Relaxed structures from a DFT study of one H2O molecule in hydrogenated amorphous silicon, with 10% H (modelled as H12Si108)

They can include metastable forms, forms that only their symmetry keeps from distorting, and reference structures, such as a clean host or a free molecule. Many lattices were held, and may come from another functional. Learned potentials proposed many of the starting structures, and made any amorphous part.

A cell of the film with one added H2O (14 H, 1 O and 108 Si atoms), relaxed in r2SCAN+rVV10:
123
Lattice="12.8895 0.1706 -0.2173 0.1676 13.565 -0.2378 -0.2162 -0.2357 13.3633" pbc="T T T"
H 11.993 3.512 -0.23
Si 12.389 2.078 -0.14
Si 4.014 8.938 0.138
Si 11.506 10.673 0.196
Si 4.782 13.22 0.182
Si 6.19 6.165 0.389
Si 8.454 5.291 0.563
H 11.038 7.082 0.592
Si 9.559 7.346 0.646
Si 0.884 11.079 0.675
H 11.265 13.474 1.038
Si 3.168 3.371 1.231
H 1.845 4.075 1.246
Si 7.205 9.906 1.194
Si 8.55 13.315 1.215
H 0.47 7.253 1.251
Si 6.555 12.12 1.325
Si 5.684 8.17 1.572
Si 7.12 1.807 1.727
Si 11.992 0.977 1.847
Si 4.774 4.98 1.834
Si 2.716 9.958 1.832
Si 3.178 13.345 1.908
O 0.425 7.599 2.167
Si 0.947 12.846 2.161
Si 8.169 3.775 2.334
Si 9.091 9.044 2.274
H 12.585 7.31 2.422
Si 10.88 10.552 2.517
Si 3.373 1.834 3.006
H 10.995 6.603 2.971
Si 2.105 8.024 3.134
Si 9.663 12.588 3.165
H 12.791 4.741 3.278
Si 3.59 6.286 3.343
Si 3.867 11.58 3.271
Si 6.426 4.742 3.528
Si 5.992 12.54 3.535
Si 5.598 1.406 3.601
Si 10.707 1.044 3.759
Si 4.905 8.235 3.843
Si 9.358 2.876 4.123
Si 10.528 6.752 4.399
Si 8.645 8.149 4.386
Si 12.404 10.383 4.397
Si 0.673 12.279 4.464
Si 6.672 6.891 4.583
Si 7.969 12.003 4.719
Si 0.442 4.642 4.896
Si 2.757 4.744 5.016
Si 2.744 2.326 5.216
Si 5.919 3.183 5.2
Si 1.073 8.402 5.218
Si 2.842 12.025 5.291
Si 10.105 4.683 5.355
Si 12.165 0.698 5.467
Si 12.512 6.836 5.596
Si 7.912 2.184 5.832
Si 8.63 10.039 5.85
Si 0.517 2.551 5.983
H 11.262 4.202 6.174
Si 10.937 10.701 6.204
Si 7.575 0.041 6.648
Si 3.377 0.493 6.674
Si 6.783 6.314 6.846
Si 3.334 10.418 6.913
Si 11.376 12.946 6.891
Si 2.793 8.11 6.976
Si 3.276 5.647 7.114
Si 5.331 4.503 7.151
Si 8.844 5.268 7.177
Si 5.456 -0.042 7.69
Si 8.374 3.133 7.876
Si 12.093 7.319 7.881
Si 12.124 9.663 7.921
Si 7.381 10.076 7.905
Si 5.28 11.253 8.05
Si 9.424 13.348 8.054
Si 1.298 10.699 8.194
Si 0.822 2.899 8.303
Si 1.929 0.85 8.643
Si 6.672 7.923 8.578
Si 0.357 12.785 8.556
Si 10.17 6.258 8.779
Si 6.314 3.347 8.954
Si 2.143 4.72 9.05
Si 9.773 1.891 9.211
Si 8.953 11.325 9.274
Si 2.583 7.998 9.399
Si 11.876 2.971 9.604
Si 5.514 1.214 9.681
Si 0.814 6.529 9.696
Si 8.27 6.934 9.942
Si 11.115 10.475 9.893
Si 4.86 7.619 10.075
Si 2.21 10.112 10.223
Si 4.351 11.009 10.218
Si 12.331 12.49 10.442
Si 7.208 4.872 10.502
Si 3.292 1.006 10.611
Si 10.901 4.936 10.608
H 12.554 2.187 10.689
Si 3.353 4.57 11.204
Si 6.963 0.515 11.434
Si 8.981 1.77 11.375
Si 12.29 6.767 11.382
Si 8.078 11.856 11.369
Si 5.323 5.785 11.464
Si 5.095 9.356 11.609
Si 3.42 12.596 11.568
Si 11.043 8.891 11.689
Si 8.962 4.089 11.858
Si 8.849 8.1 11.9
Si 1.32 11.539 11.89
Si 10.814 0.404 11.971
H 2.376 5.329 12.057
Si 7.281 9.8 12.256
Si 3.634 2.551 12.38
H 0.154 6.291 12.871
Si 9.842 12.324 12.89
H 2.867 7.62 13.028
H 0.737 1.55 13.116
Si 5.588 1.381 13.161

A cell of the film with one added H2O (14 H, 1 O and 108 Si atoms), relaxed in r2SCAN+rVV10:
123
Lattice="12.8895 0.1706 -0.2173 0.1676 13.565 -0.2378 -0.2162 -0.2357 13.3633" pbc="T T T"
Si 12.522 1.948 -0.229
Si 3.987 8.971 0.119
Si 11.493 10.662 0.198
Si 4.768 13.235 0.182
Si 6.198 6.162 0.373
Si 8.464 5.306 0.571
H 11.037 7.164 0.628
Si 9.553 7.37 0.656
Si 0.866 11.09 0.684
H 12.054 4.657 1.028
H 11.279 13.503 1.02
Si 3.156 3.36 1.211
H 1.837 4.071 1.223
Si 7.192 9.929 1.196
Si 8.545 13.328 1.21
Si 6.541 12.141 1.323
O 11.221 4.409 1.456
Si 5.669 8.18 1.508
Si 7.111 1.823 1.726
Si 12.007 1.015 1.82
Si 4.779 4.956 1.797
Si 2.723 10.008 1.829
Si 3.158 13.379 1.902
H 11.102 5.066 2.163
Si 0.931 12.858 2.17
Si 8.15 3.796 2.336
Si 9.061 9.055 2.282
Si 10.866 10.548 2.52
Si 3.366 1.857 3.013
H 10.979 6.695 2.986
Si 9.669 12.604 3.156
H 12.865 4.749 3.29
Si 3.532 6.171 3.302
Si 3.87 11.639 3.268
Si 2.491 8.211 3.396
Si 6.397 4.743 3.529
Si 5.998 12.574 3.535
Si 5.593 1.426 3.601
Si 10.712 1.071 3.729
Si 4.894 8.158 3.761
Si 9.351 2.891 4.113
Si 10.509 6.785 4.408
Si 8.604 8.166 4.396
Si 12.401 10.382 4.394
Si 0.662 12.283 4.467
Si 6.642 6.874 4.627
Si 7.973 12.026 4.715
Si 0.447 4.654 4.92
Si 2.758 4.727 5.063
Si 2.724 2.318 5.227
Si 5.915 3.191 5.212
Si 10.092 4.703 5.347
Si 1.08 8.419 5.262
Si 2.831 12.021 5.295
Si 12.147 0.705 5.457
Si 12.507 6.845 5.593
Si 7.917 2.194 5.83
Si 8.611 10.056 5.853
Si 0.498 2.554 5.986
H 11.249 4.224 6.167
Si 10.928 10.698 6.2
Si 7.572 0.054 6.649
Si 3.364 0.486 6.68
Si 6.767 6.309 6.885
Si 3.322 10.417 6.924
Si 11.362 12.948 6.882
Si 2.763 8.113 7.043
Si 3.277 5.659 7.143
Si 5.319 4.495 7.171
Si 8.837 5.272 7.18
Si 5.451 -0.037 7.687
Si 8.37 3.137 7.877
Si 12.094 7.314 7.882
Si 12.113 9.656 7.919
Si 7.367 10.086 7.911
Si 5.268 11.263 8.054
Si 9.417 13.351 8.056
Si 1.286 10.696 8.202
Si 0.814 2.899 8.301
Si 0.346 12.783 8.548
Si 1.917 0.849 8.644
Si 6.665 7.933 8.597
Si 10.166 6.259 8.783
Si 6.315 3.342 8.964
Si 2.128 4.722 9.059
Si 9.767 1.893 9.213
Si 8.946 11.327 9.276
Si 2.574 7.994 9.446
Si 11.869 2.969 9.597
Si 5.513 1.21 9.684
Si 0.797 6.527 9.715
Si 11.102 10.454 9.889
Si 8.267 6.934 9.952
Si 4.856 7.626 10.095
Si 2.196 10.118 10.234
Si 4.337 11.018 10.217
Si 12.313 12.465 10.425
Si 7.211 4.866 10.51
Si 3.286 1.003 10.604
Si 10.899 4.933 10.612
H 12.557 2.161 10.658
Si 3.342 4.575 11.208
Si 6.964 0.521 11.439
Si 8.986 1.777 11.383
Si 12.288 6.751 11.409
Si 8.076 11.863 11.372
Si 5.319 5.782 11.46
Si 5.093 9.375 11.609
Si 3.404 12.601 11.571
Si 11.039 8.879 11.691
Si 10.806 0.381 11.945
Si 8.965 4.094 11.873
Si 8.838 8.11 11.908
Si 1.303 11.544 11.896
H 2.374 5.336 12.068
Si 7.277 9.816 12.258
Si 3.625 2.549 12.366
H 12.155 3.165 12.879
H 0.13 6.274 12.895
Si 9.841 12.321 12.893
H 0.836 1.179 13.043
H 2.833 7.661 13.017
Si 5.58 1.391 13.158

A cell of the film with one added H2O (14 H, 1 O and 108 Si atoms), relaxed in r2SCAN+rVV10:
123
Lattice="12.8895 0.1706 -0.2173 0.1676 13.565 -0.2378 -0.2162 -0.2357 13.3633" pbc="T T T"
H 12.022 3.562 -0.262
Si 12.412 2.128 -0.158
Si 3.99 8.959 0.113
Si 11.504 10.689 0.19
Si 4.787 13.275 0.19
Si 6.21 6.187 0.388
Si 8.492 5.36 0.571
H 11.081 7.168 0.625
Si 9.601 7.402 0.654
Si 0.867 11.114 0.685
H 11.286 13.552 1.038
Si 7.214 9.933 1.187
Si 6.603 12.155 1.186
Si 8.586 13.36 1.185
Si 3.163 3.374 1.263
H 1.855 4.101 1.279
Si 5.673 8.204 1.522
Si 7.223 1.907 1.618
Si 12.021 1.054 1.844
Si 4.809 4.959 1.812
Si 2.688 9.98 1.797
Si 3.201 13.368 1.941
Si 0.958 12.9 2.151
Si 8.229 3.85 2.341
Si 9.081 9.074 2.282
Si 10.876 10.57 2.505
Si 3.434 1.849 3.047
H 10.944 6.607 2.952
Si 9.715 12.635 3.144
Si 3.895 11.532 3.22
H 12.794 4.714 3.256
Si 3.557 6.167 3.317
Si 5.721 1.484 3.398
Si 2.495 8.203 3.391
Si 6.079 12.569 3.406
Si 6.447 4.77 3.529
Si 10.729 1.097 3.752
Si 4.891 8.148 3.77
Si 9.355 2.899 4.151
Si 10.512 6.767 4.374
Si 8.639 8.189 4.401
Si 12.391 10.379 4.384
Si 0.609 12.296 4.431
Si 6.674 6.909 4.628
Si 8.041 12.061 4.69
Si 0.423 4.639 4.876
Si 2.735 4.724 5.052
H 4.387 12.989 5.115
O 5.402 13.012 5.116
Si 5.923 3.193 5.185
Si 2.771 2.317 5.279
Si 1.084 8.427 5.253
Si 2.726 11.945 5.285
Si 10.096 4.715 5.376
H 5.472 0.4 5.465
Si 12.156 0.722 5.479
Si 12.507 6.847 5.563
Si 8.638 10.086 5.842
Si 7.903 2.187 5.857
Si 0.518 2.562 5.988
H 11.252 4.238 6.198
Si 10.951 10.708 6.213
Si 7.601 0.049 6.734
Si 3.258 0.532 6.891
Si 6.777 6.342 6.886
Si 3.32 10.426 6.948
Si 11.38 12.957 6.894
Si 2.761 8.125 7.048
Si 5.324 4.529 7.143
Si 3.264 5.671 7.127
Si 8.834 5.287 7.198
Si 5.442 0.006 7.859
Si 8.362 3.154 7.893
Si 12.108 7.33 7.863
Si 12.138 9.676 7.93
Si 7.381 10.12 7.902
Si 5.27 11.282 8.087
Si 9.462 13.376 8.098
Si 1.303 10.724 8.234
Si 0.774 2.963 8.311
Si 6.674 7.97 8.594
Si 0.334 12.797 8.586
Si 1.824 0.923 8.769
Si 10.173 6.297 8.775
Si 6.3 3.387 8.965
Si 2.137 4.748 9.067
Si 9.772 1.93 9.235
Si 8.961 11.346 9.286
Si 2.583 8.012 9.453
Si 11.853 3.036 9.623
Si 0.802 6.55 9.711
Si 5.495 1.291 9.778
Si 8.28 6.976 9.945
Si 11.118 10.484 9.9
Si 4.868 7.654 10.097
Si 4.341 11.037 10.245
Si 2.206 10.131 10.261
Si 7.215 4.914 10.499
Si 12.315 12.504 10.461
Si 10.89 4.992 10.619
Si 3.264 1.058 10.67
H 12.552 2.254 10.696
Si 3.349 4.604 11.223
Si 8.983 1.813 11.398
Si 12.305 6.783 11.412
Si 8.092 11.888 11.378
Si 6.975 0.551 11.455
Si 5.329 5.811 11.47
Si 5.107 9.393 11.623
Si 3.41 12.634 11.59
Si 11.064 8.906 11.688
Si 8.963 4.136 11.866
Si 8.87 8.132 11.903
Si 1.313 11.571 11.909
Si 10.826 0.448 11.972
H 2.38 5.377 12.069
Si 7.301 9.827 12.254
Si 3.624 2.593 12.415
H 0.151 6.302 12.891
Si 9.873 12.354 12.882
H 2.877 7.623 12.993
Si 5.597 1.429 13.15
H 0.758 1.585 13.092

A cell of the film with one added H2O (14 H, 1 O and 108 Si atoms), relaxed in r2SCAN+rVV10:
123
Lattice="12.8895 0.1706 -0.2173 0.1676 13.565 -0.2378 -0.2162 -0.2357 13.3633" pbc="T T T"
Si 12.431 2.029 -0.187
Si 4.03 8.905 0.049
Si 11.537 10.625 0.15
Si 4.811 13.179 0.12
Si 6.242 6.11 0.325
Si 8.514 5.259 0.536
H 11.099 7.086 0.581
Si 9.618 7.312 0.615
Si 0.911 11.039 0.632
H 11.301 13.428 0.995
Si 3.203 3.323 1.129
H 1.892 4.041 1.161
Si 7.23 9.878 1.151
Si 8.577 13.282 1.166
Si 6.578 12.091 1.275
Si 5.708 8.129 1.455
Si 7.143 1.778 1.683
Si 12.022 0.938 1.803
Si 4.834 4.9 1.751
Si 2.767 9.937 1.758
Si 3.204 13.313 1.839
Si 0.976 12.807 2.117
Si 9.11 9.009 2.221
Si 8.216 3.736 2.295
Si 10.901 10.504 2.464
Si 3.418 1.805 2.913
H 11.017 6.579 2.892
Si 9.689 12.543 3.112
H 12.883 4.67 3.21
Si 3.919 11.561 3.191
Si 3.578 6.102 3.266
Si 2.537 8.147 3.346
Si 6.462 4.702 3.482
Si 6.029 12.537 3.486
Si 5.63 1.404 3.578
Si 10.732 0.995 3.712
Si 4.935 8.097 3.708
Si 9.393 2.831 4.085
Si 10.561 6.714 4.309
Si 8.673 8.12 4.332
Si 12.42 10.319 4.338
Si 0.684 12.214 4.409
Si 6.712 6.845 4.554
Si 7.998 11.971 4.671
Si 0.483 4.582 4.841
Si 2.805 4.643 5.026
Si 2.667 2.182 5.09
Si 5.953 3.189 5.192
Si 1.106 8.363 5.198
Si 2.85 11.874 5.204
Si 10.144 4.657 5.293
Si 12.178 0.633 5.426
Si 12.542 6.782 5.522
Si 7.941 2.149 5.791
Si 8.648 10.002 5.803
Si 0.489 2.504 5.949
H 11.292 4.177 6.124
Si 10.958 10.648 6.151
Si 7.594 0.004 6.6
Si 3.327 0.315 6.569
Si 6.876 6.331 6.814
Si 11.387 12.887 6.847
Si 3.353 10.335 6.875
Si 2.771 8.054 6.988
H 3.27 2.937 7.062
Si 8.907 5.237 7.129
Si 3.321 5.654 7.102
Si 5.426 4.566 7.175
Si 5.63 13.465 7.383
H 4.403 2.171 7.772
Si 8.457 3.095 7.819
Si 12.134 7.272 7.818
O 3.71 2.842 7.937
Si 12.145 9.611 7.871
Si 7.414 10.054 7.866
Si 5.299 11.203 7.999
Si 9.442 13.31 8.012
Si 1.318 10.646 8.153
Si 0.805 2.849 8.284
Si 0.363 12.722 8.517
Si 1.915 0.782 8.577
Si 6.725 7.907 8.553
Si 10.222 6.218 8.742
Si 6.439 3.332 8.933
Si 2.127 4.697 9.019
Si 9.812 1.841 9.182
Si 8.986 11.289 9.233
Si 2.615 7.942 9.396
Si 5.59 1.162 9.642
Si 11.894 2.924 9.586
Si 0.818 6.503 9.67
Si 11.14 10.416 9.85
Si 8.327 6.907 9.906
Si 4.904 7.571 10.035
Si 2.238 10.069 10.182
Si 4.378 10.966 10.165
Si 12.349 12.43 10.403
Si 3.335 0.946 10.523
Si 7.288 4.843 10.485
Si 10.946 4.903 10.579
H 12.598 2.155 10.666
Si 3.374 4.536 11.14
Si 9.017 1.734 11.343
Si 8.124 11.81 11.333
Si 7.01 0.463 11.407
Si 5.365 5.726 11.402
Si 12.331 6.724 11.372
Si 5.142 9.32 11.548
Si 3.445 12.557 11.51
Si 11.08 8.841 11.65
Si 9.025 4.051 11.841
Si 1.348 11.496 11.847
Si 10.849 0.36 11.927
Si 8.887 8.061 11.871
H 2.436 5.297 12.032
Si 7.32 9.763 12.214
Si 3.663 2.501 12.285
H 0.191 6.254 12.846
H 2.886 7.588 12.943
Si 9.883 12.285 12.855
Si 5.612 1.345 13.108
H 0.78 1.483 13.079
H 11.832 3.229 13.082

A cell of the film with one added H2O (14 H, 1 O and 108 Si atoms), relaxed in r2SCAN+rVV10:
123
Lattice="13.5731 0.2809 -0.1255 0.2768 13.2642 -0.0296 -0.1275 -0.0315 12.9481" pbc="T T T"
Si 2.912 10.146 0.044
Si 12.762 11.538 0.001
Si 0.373 1.57 0.11
H 12.394 10.103 0.114
H 11.332 1.025 0.159
Si 7.252 3.353 0.445
Si 1.556 3.503 0.379
Si 10.77 2.33 0.606
H 12.473 7.923 0.582
H 11.861 3.334 0.723
Si 8.729 8.669 1.038
Si 6.814 7.261 1.139
Si 0.289 7.339 1.161
Si 9.048 12.688 1.187
Si 7.188 1.146 1.401
Si 3.363 2.362 1.426
Si 7.631 10.755 1.352
H 11.899 5.905 1.831
Si 0.854 5.171 1.869
Si 3.113 5.782 1.892
Si 7.401 5.096 1.963
Si 2.931 11.353 2.114
Si 12.784 12.322 2.214
Si 0.175 0.782 2.401
H 11.398 9.548 2.403
Si 2.562 0.466 2.567
Si 10.409 1.926 2.832
Si 10.328 8.563 2.759
Si 10.545 12.847 2.933
Si 11.147 6.381 3.023
Si 1.097 8.535 3.005
Si 3.9 3.959 3.055
Si 5.684 8.071 3.091
Si 3.337 7.634 3.245
Si 0.931 10.818 3.301
Si 9.271 5.163 3.442
Si 6.526 10.242 3.404
Si 6.546 0.758 3.612
Si 12.553 2.463 3.738
Si 5.975 4.578 3.751
Si 4.429 11.069 3.882
Si 0.254 4.183 4.005
Si 4.32 0.111 4.186
Si 9.125 3.013 4.415
Si 8.796 12.791 4.581
Si 6.851 2.747 4.789
Si 6.349 6.62 4.832
Si 2.464 4.103 4.937
Si 12.546 6.14 4.904
Si 0.545 7.518 4.998
Si 9.547 8.894 4.957
Si 8.64 6.663 5.112
Si 2.638 6.537 5.247
Si 7.953 10.635 5.25
Si 1.18 11.117 5.659
Si 9.646 1.21 5.875
Si 11.996 1.513 5.862
Si 3.449 10.39 5.92
Si 4.43 0.706 6.435
Si 13.692 9.45 6.459
Si 11.31 8.91 6.555
Si 3.008 2.616 6.717
Si 3.527 8.133 6.692
Si 0.45 13.141 6.736
Si 5.553 7.18 6.905
Si 6.196 2.205 7.016
Si 11.652 6.644 7.056
Si 9.409 5.924 7.168
H 12.006 10.988 7.197
Si 6.853 10.772 7.396
Si 4.639 11.774 7.439
Si 8.392 1.807 7.756
O 11.773 11.785 7.762
Si 1.39 1.506 7.934
Si 11.579 2.694 7.89
Si 4.555 3.456 8.231
H 10.923 11.574 8.241
Si 9.547 3.81 8.257
Si 6.537 8.656 8.372
Si 4.772 5.75 8.6
Si 8.607 7.612 8.586
Si 10.137 9.391 8.556
Si 13.144 12.667 8.615
Si 0.897 8.578 8.815
Si 3.154 7.629 8.937
Si 8.608 11.273 8.887
Si 13.538 3.158 9.036
Si 12.845 7.169 9.116
Si 8.933 0.29 9.447
Si 3.419 11.771 9.477
Si 11.276 0.968 9.561
Si 1.154 10.839 9.681
Si 2.527 0.743 9.785
Si 0.294 4.968 10.136
Si 4.94 8.575 10.235
Si 11.323 8.571 10.413
Si 3.873 2.716 10.525
Si 9.754 4.533 10.506
Si 6.304 5.546 10.464
Si 8.463 6.459 10.574
Si 7.554 1.423 11.029
Si 12.537 2.29 11.028
H 12.273 9.544 11.021
Si 8.315 10.424 11.061
Si 6.082 3.356 11.21
Si 11.977 4.558 11.242
H 1.165 8.195 11.251
Si 4.396 10.555 11.301
Si 2.31 4.42 11.369
H 9.484 11.161 11.644
Si 9.278 8.322 11.717
Si 1.811 0.246 11.947
Si 5.426 7.023 12.02
Si 1.132 11.367 11.963
Si 8.983 2.944 12.093
H 11.602 12.158 12.09
Si 6.44 11.193 12.256
Si 3.922 1.221 12.424
Si 6.041 0.241 12.454
H 11.918 5.141 12.616
Si 3.316 6.206 12.562
Si 1.81 7.982 12.596
H 9.531 12.714 12.78

A cell of the film with one added H2O (14 H, 1 O and 108 Si atoms), relaxed in r2SCAN+rVV10:
123
Lattice="13.5731 0.2809 -0.1255 0.2768 13.2642 -0.0296 -0.1275 -0.0315 12.9481" pbc="T T T"
Si 12.752 11.515 0.022
Si 0.35 1.568 0.087
Si 2.937 10.122 0.092
H 11.314 1.018 0.167
H 12.348 10.092 0.154
Si 1.531 3.51 0.347
Si 7.274 3.379 0.465
Si 10.772 2.331 0.617
H 12.469 7.913 0.578
H 11.878 3.323 0.706
Si 6.835 7.283 1.142
Si 8.748 8.694 1.051
Si 0.281 7.33 1.165
Si 9.024 12.713 1.181
Si 3.376 2.328 1.268
Si 7.142 1.162 1.377
Si 7.625 10.772 1.351
H 11.904 5.932 1.842
Si 0.863 5.166 1.865
Si 3.119 5.793 1.88
Si 7.436 5.126 1.97
Si 2.925 11.342 2.138
Si 12.78 12.332 2.22
Si 0.178 0.794 2.378
H 11.398 9.572 2.435
Si 2.586 0.471 2.5
Si 10.329 8.586 2.798
Si 10.407 1.969 2.851
Si 3.935 3.921 2.936
Si 10.523 12.892 2.922
Si 11.172 6.407 3.047
Si 1.089 8.518 3.012
Si 5.691 8.088 3.085
Si 3.347 7.646 3.233
Si 0.917 10.804 3.317
Si 6.531 10.258 3.41
Si 9.286 5.203 3.459
Si 6.526 0.78 3.603
Si 12.568 2.468 3.745
Si 5.973 4.592 3.721
Si 4.433 11.071 3.894
Si 0.272 4.183 4.007
Si 4.315 0.117 4.17
Si 9.107 3.064 4.428
Si 8.756 12.831 4.572
Si 6.822 2.769 4.797
Si 6.349 6.629 4.82
Si 2.52 4.083 4.852
Si 12.573 6.142 4.923
Si 0.588 7.509 5.024
Si 9.564 8.923 5.005
Si 8.639 6.695 5.126
Si 2.684 6.527 5.225
Si 7.948 10.663 5.259
H 11.375 11.929 5.489
Si 1.184 11.094 5.667
Si 9.622 1.254 5.853
Si 11.973 1.521 5.864
Si 3.453 10.379 5.925
Si 4.426 0.682 6.431
O 11.023 11.682 6.362
Si 13.695 9.443 6.465
Si 11.356 8.989 6.582
Si 3.04 2.621 6.664
Si 3.555 8.114 6.701
Si 0.384 13.087 6.76
Si 5.587 7.166 6.917
Si 6.19 2.171 7.041
Si 11.629 6.68 7.033
H 11.684 12.024 6.994
Si 9.41 5.944 7.18
Si 6.849 10.779 7.414
Si 4.611 11.757 7.466
Si 1.376 1.567 7.818
Si 8.397 1.819 7.762
Si 11.558 2.653 7.917
Si 4.525 3.426 8.266
Si 9.541 3.823 8.269
Si 6.58 8.651 8.383
Si 4.804 5.734 8.615
Si 8.701 7.688 8.589
Si 10.224 9.516 8.557
Si 0.892 8.452 8.778
Si 3.172 7.59 8.946
Si 8.633 11.28 8.874
Si 13.442 12.751 8.854
Si 13.534 3.164 9.009
Si 12.784 7.14 9.1
Si 8.939 0.274 9.418
Si 11.278 0.859 9.532
Si 3.316 11.573 9.458
Si 1.681 0.23 9.672
Si 1.108 10.606 9.726
Si 0.269 4.971 10.123
Si 4.96 8.572 10.237
Si 11.334 8.604 10.416
Si 9.76 4.551 10.514
Si 6.361 5.597 10.456
Si 3.947 2.953 10.571
Si 8.512 6.508 10.565
Si 7.593 1.435 11.005
Si 12.513 2.248 10.98
Si 8.315 10.445 11.049
H 12.341 9.483 11.071
Si 6.164 3.416 11.229
Si 11.981 4.527 11.241
H 1.182 8.214 11.265
Si 4.39 10.538 11.324
Si 2.279 4.517 11.377
H 9.465 11.198 11.649
Si 9.3 8.362 11.731
Si 1.796 0.214 11.968
Si 5.447 7.036 12.025
Si 1.139 11.296 12
Si 8.998 2.955 12.1
H 11.62 12.153 12.093
Si 3.913 1.212 12.178
Si 6.443 11.204 12.246
Si 6.053 0.263 12.388
H 11.945 5.106 12.618
Si 3.324 6.256 12.571
Si 1.804 7.996 12.617
H 9.519 12.74 12.779

A cell of the film with one added H2O (14 H, 1 O and 108 Si atoms), relaxed in r2SCAN+rVV10:
123
Lattice="13.5731 0.2809 -0.1255 0.2768 13.2642 -0.0296 -0.1275 -0.0315 12.9481" pbc="T T T"
Si 12.762 11.518 0.026
Si 0.355 1.564 0.103
Si 2.944 10.123 0.091
H 11.301 1.01 0.17
H 12.365 10.092 0.164
Si 1.531 3.511 0.348
Si 7.266 3.377 0.477
Si 10.761 2.319 0.634
H 12.472 7.907 0.561
H 11.876 3.297 0.745
Si 8.759 8.703 1.035
Si 6.855 7.28 1.13
Si 0.285 7.33 1.151
Si 9.039 12.715 1.19
Si 3.383 2.331 1.259
Si 7.635 10.777 1.342
Si 7.148 1.157 1.391
H 11.911 5.934 1.839
Si 0.868 5.169 1.867
Si 3.128 5.798 1.871
Si 7.454 5.125 1.974
Si 2.935 11.348 2.133
Si 12.789 12.335 2.222
Si 0.187 0.796 2.394
H 11.411 9.569 2.427
Si 2.6 0.476 2.5
Si 10.338 8.586 2.78
Si 10.412 1.941 2.868
Si 3.945 3.919 2.919
Si 10.538 12.863 2.939
Si 11.18 6.407 3.045
Si 1.097 8.53 2.988
Si 5.708 8.09 3.066
Si 3.364 7.67 3.197
Si 0.928 10.811 3.308
Si 6.539 10.261 3.396
Si 9.305 5.187 3.468
Si 6.544 0.771 3.621
Si 5.979 4.592 3.715
Si 12.569 2.458 3.768
Si 4.441 11.071 3.89
Si 0.278 4.184 4.015
Si 4.326 0.116 4.172
Si 9.111 3.038 4.437
Si 8.788 12.8 4.586
Si 6.825 2.771 4.8
Si 2.54 4.098 4.833
Si 6.355 6.633 4.808
Si 12.587 6.163 4.918
Si 0.604 7.523 5
Si 9.566 8.924 4.984
Si 8.646 6.69 5.12
Si 2.699 6.541 5.169
Si 7.943 10.649 5.259
Si 1.189 11.102 5.657
Si 9.623 1.226 5.879
Si 11.967 1.484 5.885
Si 3.454 10.38 5.917
Si 4.42 0.68 6.434
Si 11.364 9.022 6.56
Si 0.135 9.174 6.576
Si 3.032 2.616 6.655
Si 3.553 8.111 6.674
Si 0.362 13.06 6.777
Si 5.592 7.179 6.903
Si 6.186 2.17 7.039
Si 11.63 6.718 7.031
Si 9.416 5.961 7.178
O 1.359 5.331 7.323
Si 6.837 10.785 7.409
Si 4.601 11.758 7.465
H 0.721 4.655 7.616
Si 1.362 1.561 7.82
Si 8.391 1.834 7.768
Si 11.557 2.641 7.929
H 2.11 5.249 7.939
Si 4.524 3.427 8.259
Si 9.55 3.834 8.27
Si 6.584 8.658 8.377
Si 10.232 9.562 8.536
Si 4.824 5.741 8.604
Si 8.713 7.716 8.574
Si 0.894 8.453 8.778
Si 3.187 7.62 8.934
Si 8.621 11.306 8.859
Si 13.428 12.737 8.856
Si 13.516 3.133 9.07
Si 12.777 7.154 9.116
Si 8.927 0.29 9.425
Si 11.271 0.846 9.541
Si 3.308 11.577 9.458
Si 1.663 0.227 9.677
Si 1.102 10.604 9.732
Si 0.2 4.968 10.204
Si 4.973 8.579 10.235
Si 11.337 8.643 10.399
Si 9.741 4.554 10.52
Si 6.37 5.602 10.45
Si 3.947 2.959 10.565
Si 8.518 6.529 10.55
Si 7.586 1.441 11.017
Si 12.478 2.227 11.023
Si 8.318 10.465 11.037
H 12.333 9.53 11.061
Si 6.163 3.425 11.234
Si 11.935 4.503 11.305
H 1.194 8.22 11.252
Si 4.392 10.544 11.319
Si 2.271 4.52 11.376
H 9.467 11.223 11.632
Si 9.307 8.385 11.713
Si 1.796 0.216 11.97
Si 5.452 7.037 12.02
Si 1.146 11.297 12.001
Si 8.99 2.959 12.114
H 11.627 12.145 12.092
Si 3.912 1.216 12.173
Si 6.445 11.212 12.241
Si 6.05 0.269 12.401
Si 3.326 6.258 12.561
Si 1.81 7.999 12.607
H 11.865 5.077 12.681
H 9.53 12.745 12.787
